Relaxed structures: P-3m1 CaMg2As2(0001) on Pnma BiCuS2(001)

3 cells of CaMg2As2(0001) on 2 of BiCuS2(001), with [01-10] along [1-10]; the film is strained by +3.6% and −5.0% in the plane and +0.8% along its normal. The learned potential PET-MAD placed the film on the substrate, for up to three pairs of terminations. DFT then relaxed up to 6 Å on each side of the interface, with the rest of the substrate held and the rest of the film rigid, and the same atoms of each slab alone.

The interface (18 As, 16 Bi, 9 Ca, 16 Cu, 18 Mg and 32 S atoms), relaxed in r2SCAN+rVV10:
109
Lattice="3.8918 6.1787 0 -3.8918 6.1787 0 0 0 61.44" pbc="T T F"
S -0.973 5.334 6.523
S 2.918 5.334 6.523
Cu -0.971 7.437 7.218
Cu 2.921 7.437 7.218
S 0.976 2.244 7.699
S 0.976 8.422 7.699
Bi -2.92 4.765 8.222
Bi 0.972 4.765 8.222
Bi -0.976 7.648 10.199
Bi 2.916 7.648 10.199
S -0.973 3.982 10.676
S -0.973 10.161 10.676
Cu -2.919 4.657 11.737
Cu 0.973 4.657 11.737
S -2.919 6.933 11.852
S 0.973 6.933 11.852
S 0.973 3.844 13.869
S 0.973 10.022 13.869
Cu 0.973 1.568 13.983
Cu 0.973 7.747 13.983
S -0.973 7.033 15.034
S 2.919 7.033 15.034
Bi -0.973 4.52 15.566
Bi -0.973 10.699 15.566
Bi 0.973 1.659 17.346
Bi 0.973 7.837 17.346
S -2.919 5.324 17.878
S 0.973 5.324 17.878
Cu -0.973 4.611 18.929
Cu -0.973 10.789 18.929
S -0.973 2.335 19.044
S -0.973 8.514 19.044
S -0.973 5.424 21.061
S 2.919 5.424 21.061
Cu -0.973 7.7 21.175
Cu 2.919 7.7 21.175
S 0.973 2.235 22.226
S 0.973 8.414 22.226
Bi -2.919 4.748 22.759
Bi 0.973 4.748 22.759
Bi -0.973 7.609 24.538
Bi 2.919 7.609 24.538
S -0.973 3.944 25.07
S -0.973 10.122 25.07
Cu -2.919 4.657 26.121
Cu 0.973 4.657 26.121
S -2.919 6.933 26.236
S 0.973 6.933 26.236
S 0.973 3.844 28.253
S 0.973 10.022 28.253
Cu 0.973 1.568 28.368
Cu 0.973 7.747 28.368
S -0.974 7.046 29.42
S 2.935 7.048 29.439
Bi -0.967 4.506 29.892
Bi -1.001 10.719 29.991
Bi 0.85 8.017 31.651
Bi 0.955 1.522 31.827
S 0.985 5.425 32.091
S -3.006 5.308 32.715
Cu -0.917 4.511 32.868
S -1.008 2.318 33.378
S -1.038 8.585 33.477
Cu 1.723 4.408 33.962
Mg 0.145 11.377 35.388
Mg -0.21 7.32 35.577
Mg -0.205 3.01 35.711
As 1.288 5.178 36.131
As 1.198 9.296 36.55
As -2.671 7.218 36.569
Ca 2.526 7.199 38.197
Ca -1.354 9.306 38.194
Ca -1.451 5.162 38.251
As -0.12 3.107 40.016
As -0.116 7.215 40.013
As -0.134 11.342 40.042
Mg 1.243 5.162 40.842
Mg -2.648 7.221 40.842
Mg 1.243 9.281 40.842
Mg -0.124 3.101 42.742
Mg -0.124 7.22 42.742
Mg -0.124 11.339 42.742
As 1.236 5.161 43.569
As -2.656 7.221 43.569
As 1.236 9.28 43.569
Ca -1.386 5.161 45.368
Ca 2.506 7.221 45.368
Ca -1.386 9.28 45.368
As -0.116 3.102 47.169
As -0.116 7.221 47.169
As -0.116 11.341 47.169
Mg 1.243 5.162 47.997
Mg -2.648 7.221 47.997
Mg 1.243 9.281 47.997
Mg -0.124 3.101 49.896
Mg -0.124 7.22 49.896
Mg -0.124 11.339 49.896
As 1.236 5.16 50.724
As -2.656 7.22 50.724
As 1.236 9.279 50.724
Ca -1.379 5.161 52.492
Ca 2.513 7.22 52.492
Ca -1.379 9.28 52.492
As -0.152 3.1 54.352
As -0.152 7.22 54.352
As -0.152 11.339 54.352
Mg 1.211 5.162 54.981
Mg -2.681 7.222 54.981
Mg 1.211 9.281 54.981

The strained slab of P-3m1 CaMg2As2(0001) alone (18 As, 9 Ca and 18 Mg atoms), relaxed in r2SCAN+rVV10:
45
Lattice="3.8918 6.1787 0 -3.8918 6.1787 0 0 0 33.6" pbc="T T F"
Mg -0.078 3.112 7.185
Mg -0.078 7.231 7.185
Mg -0.078 11.35 7.186
As 1.285 5.173 7.824
As -2.606 7.231 7.824
As 1.285 9.291 7.823
Ca -1.383 5.171 9.677
Ca 2.509 7.231 9.677
Ca -1.385 9.29 9.678
As -0.11 3.111 11.45
As -0.109 7.23 11.449
As -0.109 11.35 11.449
Mg 1.251 5.171 12.276
Mg -2.641 7.23 12.276
Mg 1.251 9.29 12.276
Mg -0.117 3.11 14.175
Mg -0.117 7.229 14.175
Mg -0.117 11.348 14.175
As 1.243 5.17 15.003
As -2.649 7.23 15.003
As 1.243 9.289 15.003
Ca -1.379 5.17 16.802
Ca 2.513 7.229 16.802
Ca -1.379 9.289 16.802
As -0.109 3.111 18.603
As -0.109 7.23 18.603
As -0.109 11.349 18.603
Mg 1.251 5.171 19.431
Mg -2.641 7.23 19.431
Mg 1.251 9.29 19.431
Mg -0.117 3.11 21.33
Mg -0.117 7.229 21.33
Mg -0.117 11.348 21.33
As 1.244 5.169 22.158
As -2.648 7.228 22.158
As 1.244 9.288 22.158
Ca -1.372 5.17 23.926
Ca 2.52 7.229 23.926
Ca -1.372 9.289 23.926
As -0.145 3.109 25.785
As -0.145 7.228 25.785
As -0.145 11.348 25.785
Mg 1.218 5.171 26.415
Mg -2.674 7.231 26.415
Mg 1.218 9.29 26.415
